Relaxed structures from a DFT study of the midpoint of the slip by 1/6[11-2] on (111) in a random fcc Ag0.75Au0.25 alloy

They can include metastable forms and reference structures, such as a clean host or a free molecule. Learned potentials proposed many of the starting structures, and made any amorphous part.

The alloy (54 Ag and 18 Au atoms), relaxed in r2SCAN with the slip held at 50% of its length:
72
Lattice="8.7151 -5.0317 0 0 10.0634 0 0.7263 0.4193 14.3082" pbc="T T T"
Au 5.816 -1.692 1.189
Ag 8.715 -1.679 1.205
Au 1.444 0.83 1.219
Au 4.365 0.839 1.212
Ag 7.268 0.85 1.196
Ag 2.89 3.356 1.208
Ag 5.806 3.364 1.194
Ag 8.716 3.357 1.184
Ag 1.452 5.879 1.194
Ag 4.347 5.861 1.195
Ag 7.256 5.858 1.2
Ag 2.912 8.383 1.181
Ag 8.717 -3.354 3.576
Au 4.355 -0.858 3.578
Ag 7.258 -0.839 3.567
Ag 2.914 1.681 3.573
Au 5.819 1.696 3.582
Au 8.719 1.674 3.562
Ag 1.45 4.198 3.566
Ag 4.359 4.208 3.569
Ag 7.268 4.201 3.566
Ag 2.896 6.703 3.574
Ag 5.809 6.708 3.563
Ag 1.453 9.213 3.572
Ag 7.265 -2.509 5.942
Ag 2.904 -0.005 5.938
Ag 5.808 -0.003 5.947
Ag 8.709 -0.002 5.942
Au 1.453 2.53 5.925
Au 4.371 2.535 5.942
Ag 7.271 2.518 5.946
Ag 2.911 5.034 5.948
Au 8.709 5.032 5.944
Ag 5.818 5.05 5.94
Ag 1.446 7.536 5.946
Ag 4.353 7.544 5.938
Ag 5.814 -1.676 8.308
Ag 8.725 -1.671 8.319
Au 1.446 0.843 8.32
Au 4.377 0.827 8.326
Ag 7.269 0.823 8.321
Ag 5.814 3.345 8.309
Ag 8.712 3.346 8.304
Au 2.919 3.368 8.332
Ag 1.454 5.874 8.316
Ag 4.348 5.881 8.308
Ag 7.254 5.875 8.31
Ag 2.899 8.388 8.308
Ag 8.697 -3.357 10.697
Ag 4.356 -0.838 10.698
Ag 7.273 -0.844 10.7
Ag 2.897 1.666 10.686
Ag 5.815 1.667 10.706
Ag 8.717 1.675 10.686
Ag 1.469 4.206 10.683
Ag 4.366 4.19 10.697
Au 7.259 4.176 10.662
Ag 2.906 6.716 10.696
Au 5.794 6.709 10.663
Au 1.448 9.218 10.695
Ag 5.087 -2.112 13.118
Au 7.99 -2.099 13.14
Ag 0.738 0.423 13.139
Ag 3.64 0.429 13.135
Ag 6.539 0.421 13.14
Au 2.167 2.94 13.115
Au 5.069 2.934 13.145
Ag 7.98 2.941 13.127
Ag 3.62 5.448 13.142
Ag 6.536 5.442 13.113
Ag 0.724 5.458 13.129
Ag 2.179 7.97 13.128

The alloy (54 Ag and 18 Au atoms), relaxed in r2SCAN with the slip held at 50% of its length:
72
Lattice="8.7152 -5.0317 0 0 10.0634 0 -0.7263 0.4193 14.3088" pbc="T T T"
Ag 2.185 -1.252 1.333
Ag 5.092 -1.259 1.337
Ag 7.982 -1.258 1.336
Ag 0.71 1.268 1.335
Au 3.641 1.256 1.325
Ag 6.544 1.258 1.323
Au 2.173 3.782 1.337
Au 5.102 3.768 1.349
Ag 7.983 3.779 1.332
Ag 0.723 6.289 1.333
Ag 3.632 6.276 1.326
Ag 6.526 6.292 1.331
Ag 7.98 -2.933 3.715
Au 3.628 -0.428 3.701
Ag 6.536 -0.423 3.705
Ag 2.178 2.102 3.703
Ag 5.086 2.094 3.718
Au 7.995 2.081 3.705
Ag 0.73 4.613 3.704
Ag 3.639 4.619 3.714
Ag 6.539 4.613 3.715
Ag 2.183 7.128 3.706
Ag 5.079 7.128 3.701
Au 0.718 9.642 3.696
Au 7.993 -4.607 6.089
Ag 6.541 -2.099 6.088
Ag 2.178 0.415 6.073
Au 5.087 0.401 6.072
Ag 7.983 0.421 6.073
Ag 3.636 2.94 6.079
Ag 6.533 2.938 6.085
Au 0.732 2.955 6.075
Ag 2.18 5.455 6.075
Ag 5.088 5.455 6.075
Ag 0.721 7.965 6.09
Ag 3.631 7.956 6.083
Ag 6.534 -3.767 8.448
Au 3.641 1.239 8.448
Ag 6.539 1.25 8.444
Ag 0.719 6.291 8.445
Ag 3.623 6.297 8.449
Ag 5.088 -1.265 8.457
Ag 7.994 -1.255 8.46
Ag 0.734 1.256 8.451
Au 2.173 3.776 8.46
Au 5.084 3.781 8.451
Ag 7.985 3.776 8.453
Ag 2.178 8.797 8.457
Ag 5.084 -2.922 10.825
Ag 7.98 -2.937 10.828
Ag 3.638 -0.419 10.822
Ag 6.546 -0.422 10.825
Ag 2.179 2.087 10.822
Ag 5.095 2.094 10.828
Ag 7.99 2.095 10.814
Ag 0.719 4.605 10.819
Au 3.623 4.617 10.835
Au 6.53 4.623 10.832
Ag 2.178 7.133 10.825
Au 0.721 9.642 10.818
Ag 3.64 -2.089 13.207
Ag 6.534 -2.095 13.207
Au 2.18 0.434 13.19
Ag 5.095 0.413 13.193
Ag 7.984 0.423 13.191
Ag 0.71 2.939 13.198
Ag 3.634 2.933 13.197
Ag 6.549 2.928 13.198
Ag 5.08 5.447 13.206
Au 2.166 5.451 13.179
Ag 7.983 5.45 13.208
Au 0.728 7.967 13.218

The alloy (54 Ag and 18 Au atoms), relaxed in r2SCAN with the slip held at 50% of its length:
72
Lattice="8.7152 -5.0317 0 0 10.0634 0 0 -0.8386 14.3081" pbc="T T T"
Ag 1.451 0.857 1.245
Au 4.358 0.851 1.237
Au 5.828 3.355 1.245
Ag 1.452 5.857 1.242
Ag 4.365 5.859 1.245
Ag 0.004 8.391 1.249
Ag 7.264 -4.198 1.25
Ag 2.913 -1.669 1.266
Ag 5.801 -1.68 1.262
Ag 8.702 -1.687 1.256
Ag 7.257 0.829 1.251
Au 2.898 3.371 1.257
Au 4.353 -1.703 3.708
Ag 7.259 -1.677 3.692
Ag 0.006 0.845 3.69
Ag 2.913 0.835 3.688
Ag 5.799 0.829 3.696
Ag 1.455 3.354 3.689
Ag 4.366 3.365 3.695
Ag 7.267 3.359 3.691
Au 0 5.864 3.683
Ag 2.901 5.871 3.697
Ag 5.811 5.876 3.693
Au 1.447 8.388 3.687
Ag 7.271 -3.356 6.073
Au 5.812 -0.858 6.066
Ag 2.905 -0.844 6.069
Ag 8.709 -0.833 6.058
Au 1.462 1.698 6.061
Ag 4.362 1.685 6.063
Ag 7.257 1.681 6.065
Ag 2.905 4.198 6.063
Ag 5.816 4.196 6.057
Ag 1.445 6.708 6.077
Ag 4.356 6.689 6.082
Au 0.004 9.233 6.074
Ag 5.816 -2.523 8.444
Ag 1.459 -0.001 8.438
Au 4.368 -0.018 8.438
Ag 7.266 -0.007 8.433
Ag 0.006 2.521 8.448
Au 2.899 2.518 8.447
Au 5.81 2.522 8.436
Ag 8.709 2.517 8.439
Ag 1.445 5.034 8.432
Ag 4.35 5.037 8.439
Ag 7.26 5.038 8.432
Ag 2.903 7.538 8.449
Ag 8.705 -4.192 10.813
Ag 4.366 -1.681 10.81
Ag 7.271 -1.677 10.815
Ag 2.904 0.825 10.807
Ag 5.822 0.836 10.815
Ag 1.447 3.349 10.807
Au 4.35 3.36 10.822
Au 7.258 3.364 10.815
Ag 0 5.87 10.808
Ag 2.904 5.873 10.814
Ag 5.813 5.887 10.81
Au 1.446 8.382 10.803
Ag 7.258 -3.346 13.199
Au 2.906 -0.839 13.176
Ag 5.814 -0.844 13.179
Ag 8.707 -0.837 13.18
Ag 1.439 1.684 13.18
Ag 4.353 1.676 13.173
Ag 7.269 1.673 13.188
Au 2.901 4.194 13.172
Ag 5.818 4.199 13.178
Au 1.454 6.704 13.209
Ag 4.365 6.708 13.193
Ag 0.001 9.229 13.184

The alloy (54 Ag and 18 Au atoms), relaxed in r2SCAN with the slip held at 50% of its length:
72
Lattice="8.7152 -5.0317 0 0 10.0634 0 0.7263 0.4193 14.3082" pbc="T T T"
Ag 5.816 -1.676 1.245
Ag 1.443 0.847 1.233
Au 4.365 0.846 1.223
Ag 7.268 0.833 1.234
Au 2.894 3.365 1.249
Au 5.82 3.353 1.234
Ag 8.713 3.356 1.232
Ag 1.46 5.861 1.232
Ag 4.363 5.868 1.233
Ag 7.254 5.867 1.227
Ag 2.909 8.395 1.235
Ag 8.703 -1.684 1.251
Ag 8.695 -3.367 3.61
Au 4.351 -0.843 3.596
Ag 7.267 -0.836 3.627
Ag 2.906 1.683 3.608
Ag 5.817 1.664 3.625
Au 8.734 1.673 3.592
Ag 1.459 4.191 3.611
Ag 4.372 4.2 3.615
Ag 7.253 4.18 3.604
Ag 2.91 6.719 3.613
Ag 5.807 6.71 3.61
Au 1.436 9.231 3.605
Ag 5.074 -2.101 6.046
Ag 3.647 0.419 6.047
Au 2.184 2.945 6.049
Ag 0.716 5.455 6.043
Ag 3.621 5.451 6.044
Ag 6.54 5.453 6.04
Ag 7.993 -2.101 6.06
Au 0.736 0.423 6.059
Au 6.54 0.405 6.072
Ag 5.09 2.941 6.051
Ag 7.985 2.934 6.052
Ag 2.176 7.974 6.068
Ag 7.987 -3.769 8.418
Ag 3.63 -1.265 8.436
Ag 6.54 -1.269 8.431
Au 5.095 1.243 8.434
Ag 2.187 1.252 8.425
Ag 7.997 1.254 8.431
Ag 0.731 3.777 8.434
Au 3.624 3.775 8.433
Au 6.536 3.781 8.423
Ag 2.171 6.292 8.417
Ag 5.075 6.297 8.415
Ag 0.72 8.808 8.428
Ag 6.538 -2.922 10.795
Au 2.173 -0.423 10.793
Ag 5.092 -0.423 10.798
Ag 7.996 -0.42 10.802
Ag 0.718 2.097 10.799
Ag 3.629 2.084 10.796
Ag 6.547 2.096 10.807
Ag 2.173 4.606 10.795
Au 5.075 4.618 10.807
Au 7.984 4.624 10.803
Ag 0.726 7.129 10.796
Ag 3.631 7.129 10.799
Ag 5.094 -2.095 13.177
Ag 7.987 -2.088 13.181
Ag 0.726 0.422 13.172
Au 3.634 0.423 13.162
Ag 6.543 0.416 13.167
Ag 2.163 2.939 13.174
Ag 5.077 2.933 13.167
Ag 7.993 2.933 13.173
Au 3.626 5.449 13.164
Ag 0.721 5.452 13.166
Ag 6.54 5.455 13.165
Au 2.18 7.961 13.191

The alloy (54 Ag and 18 Au atoms), relaxed in r2SCAN with the slip held at 50% of its length:
72
Lattice="8.7152 -5.0317 0 0 10.0634 0 -0.7263 0.4193 14.3101" pbc="T T T"
Ag 2.912 -1.67 1.229
Ag 5.812 -1.678 1.227
Ag 1.442 0.846 1.221
Au 4.362 0.845 1.213
Ag 7.265 0.833 1.215
Ag -0.011 3.348 1.227
Au 2.894 3.365 1.236
Au 5.823 3.358 1.223
Ag 1.46 5.862 1.214
Ag 4.363 5.867 1.218
Ag 7.257 5.869 1.217
Ag -0.002 8.387 1.223
Au 4.354 -0.841 3.592
Ag 7.263 -0.847 3.588
Ag -0.011 1.674 3.598
Ag 2.902 1.686 3.597
Ag 5.812 1.679 3.598
Ag 1.452 4.197 3.592
Ag 4.365 4.2 3.605
Ag 7.263 4.19 3.596
Au 0.014 6.688 3.58
Ag 2.911 6.711 3.6
Ag 5.806 6.708 3.595
Au 1.445 9.225 3.588
Ag 7.265 -2.522 5.983
Ag 2.904 0.01 5.979
Au 5.82 -0.014 5.955
Au 1.444 2.541 5.953
Ag 4.366 2.513 5.974
Ag 7.275 2.508 5.962
Ag -0.008 5.034 5.965
Ag 2.904 5.035 5.966
Ag 5.812 5.026 5.969
Ag 4.359 7.545 5.974
Ag 1.452 7.552 5.981
Au -0.005 10.063 5.976
Ag 6.524 -3.764 8.41
Ag 5.09 -1.256 8.409
Ag 7.99 -1.255 8.426
Au 3.646 1.245 8.432
Ag 0.733 1.257 8.406
Ag 6.539 1.252 8.397
Au 2.173 3.767 8.418
Au 5.087 3.78 8.41
Ag 7.985 3.775 8.406
Ag 0.721 6.283 8.407
Ag 3.619 6.295 8.407
Ag 2.184 8.799 8.42
Ag 5.083 -2.918 10.784
Ag 7.981 -2.936 10.786
Ag 3.641 -0.424 10.785
Ag 6.543 -0.418 10.791
Ag 2.174 2.085 10.793
Ag 5.099 2.096 10.795
Ag 7.989 2.095 10.776
Ag 0.723 4.603 10.784
Au 3.622 4.618 10.801
Au 6.533 4.623 10.789
Ag 2.177 7.129 10.786
Au 0.721 9.641 10.776
Ag 7.988 -4.61 13.159
Ag 3.639 -2.096 13.166
Ag 6.534 -2.088 13.168
Au 2.18 0.421 13.153
Ag 5.088 0.416 13.154
Ag 7.983 0.422 13.151
Ag 0.712 2.938 13.163
Ag 3.628 2.932 13.158
Ag 6.543 2.935 13.161
Au 2.173 5.45 13.152
Ag 5.089 5.455 13.153
Au 0.727 7.963 13.18

The alloy (54 Ag and 18 Au atoms), relaxed in r2SCAN with the slip held at 50% of its length:
72
Lattice="8.7152 -5.0317 0 0 10.0634 0 0 -0.8386 14.3083" pbc="T T T"
Ag 7.258 -4.193 1.205
Ag 2.912 -1.67 1.218
Ag 5.813 -1.678 1.215
Ag 8.703 -1.686 1.217
Ag 1.442 0.846 1.207
Au 4.364 0.846 1.2
Ag 7.266 0.833 1.204
Au 2.893 3.365 1.223
Au 5.823 3.357 1.212
Ag 8.713 3.355 1.211
Ag 1.456 5.861 1.205
Ag 4.362 5.866 1.209
Ag 5.808 -3.355 3.582
Ag 8.708 -3.356 3.589
Au 1.443 -0.84 3.574
Au 4.355 -0.844 3.577
Ag 7.261 -0.843 3.581
Ag 2.903 1.683 3.581
Ag 5.812 1.678 3.589
Ag 1.452 4.196 3.58
Ag 4.366 4.2 3.59
Ag 7.267 4.192 3.585
Au 0.007 6.692 3.576
Ag 2.908 6.709 3.585
Ag 2.9 -0.007 5.947
Au 5.811 -0.017 5.944
Au 1.458 2.542 5.947
Ag 4.356 -2.527 5.956
Ag 7.268 -2.516 5.963
Au 0.003 0.006 5.968
Ag 8.711 0.004 5.952
Ag 4.362 2.518 5.953
Ag 7.261 2.518 5.96
Ag 2.909 5.036 5.953
Ag 5.817 5.031 5.951
Ag 1.446 7.545 5.967
Ag 7.259 -4.185 8.326
Ag 2.898 -1.684 8.335
Ag 5.813 -1.683 8.334
Au 4.356 0.802 8.32
Ag 7.26 0.823 8.316
Ag 1.457 0.851 8.324
Ag 0.009 3.365 8.34
Au 2.911 3.359 8.337
Au 5.807 3.353 8.331
Ag 8.71 3.358 8.337
Ag 1.454 5.87 8.324
Ag 4.358 5.883 8.326
Ag 4.364 -1.693 10.773
Ag 7.267 -1.676 10.769
Ag 0.002 0.839 10.766
Ag 2.911 0.819 10.762
Ag 5.81 0.838 10.771
Ag 8.706 0.845 10.761
Ag 1.449 3.345 10.77
Au 4.35 3.371 10.794
Au 7.257 3.367 10.782
Ag 2.9 5.873 10.773
Ag 5.817 5.89 10.771
Au 1.452 8.379 10.768
Au 2.909 -0.838 13.142
Ag 5.815 -0.841 13.138
Ag 8.708 -0.836 13.135
Ag 1.44 1.681 13.144
Ag 4.351 1.676 13.143
Ag 7.264 1.677 13.146
Au 2.897 4.193 13.141
Ag 5.817 4.2 13.144
Ag 0.001 9.227 13.147
Ag 7.263 -3.345 13.152
Au 1.452 6.702 13.171
Ag 4.367 6.706 13.157

The alloy (54 Ag and 18 Au atoms), relaxed in r2SCAN with the slip held at 50% of its length:
72
Lattice="8.7152 -5.0317 0 0 10.0634 0 0.7263 0.4193 14.3089" pbc="T T T"
Ag 5.811 -1.68 1.197
Ag 8.701 -1.685 1.203
Ag 1.446 0.847 1.202
Au 4.371 0.848 1.199
Ag 7.266 0.833 1.19
Au 2.892 3.364 1.213
Au 5.823 3.359 1.199
Ag 8.711 3.354 1.198
Ag 1.455 5.864 1.187
Ag 4.36 5.866 1.188
Ag 7.261 5.868 1.193
Ag 2.912 8.392 1.205
Ag 8.708 -3.354 3.577
Au 4.355 -0.845 3.565
Ag 7.26 -0.844 3.57
Ag 2.904 1.685 3.574
Ag 5.814 1.678 3.58
Au 8.723 1.66 3.561
Ag 1.451 4.195 3.568
Ag 4.367 4.202 3.577
Ag 7.266 4.191 3.571
Ag 2.908 6.708 3.572
Ag 5.807 6.708 3.564
Au 1.443 9.223 3.562
Ag 2.904 -0.005 5.938
Au 5.811 -0.019 5.935
Ag 8.71 0.003 5.938
Au 1.458 2.537 5.94
Ag 4.362 2.521 5.943
Ag 7.26 2.518 5.942
Ag 2.907 5.036 5.941
Ag 5.816 5.035 5.935
Au 8.719 5.04 5.949
Ag 4.357 7.537 5.946
Ag 7.266 -2.518 5.95
Ag 1.448 7.546 5.951
Ag 5.815 -1.682 8.321
Ag 8.721 -1.676 8.325
Ag 1.462 0.836 8.315
Au 4.366 0.821 8.311
Ag 7.262 0.83 8.304
Au 2.9 3.357 8.326
Au 5.809 3.361 8.311
Ag 8.707 3.354 8.305
Ag 1.448 5.873 8.312
Ag 4.351 5.88 8.312
Ag 7.261 5.874 8.308
Ag 2.904 8.378 8.321
Ag 8.71 -3.364 10.695
Ag 4.364 -0.829 10.689
Ag 7.275 -0.839 10.692
Ag 2.906 1.664 10.696
Ag 5.818 1.681 10.69
Ag 8.703 1.668 10.675
Ag 1.451 4.187 10.688
Au 4.352 4.209 10.698
Au 7.258 4.196 10.694
Ag 2.905 6.72 10.696
Ag 5.821 6.725 10.681
Au 1.435 9.209 10.674
Ag 5.083 -2.104 13.127
Ag 7.989 -2.094 13.135
Ag 0.748 0.423 13.132
Au 3.649 0.426 13.14
Ag 6.537 0.414 13.125
Ag 2.164 2.934 13.134
Ag 5.077 2.936 13.133
Ag 7.986 2.937 13.131
Au 3.618 5.443 13.129
Ag 0.712 5.453 13.119
Ag 6.549 5.459 13.127
Au 2.173 7.975 13.15
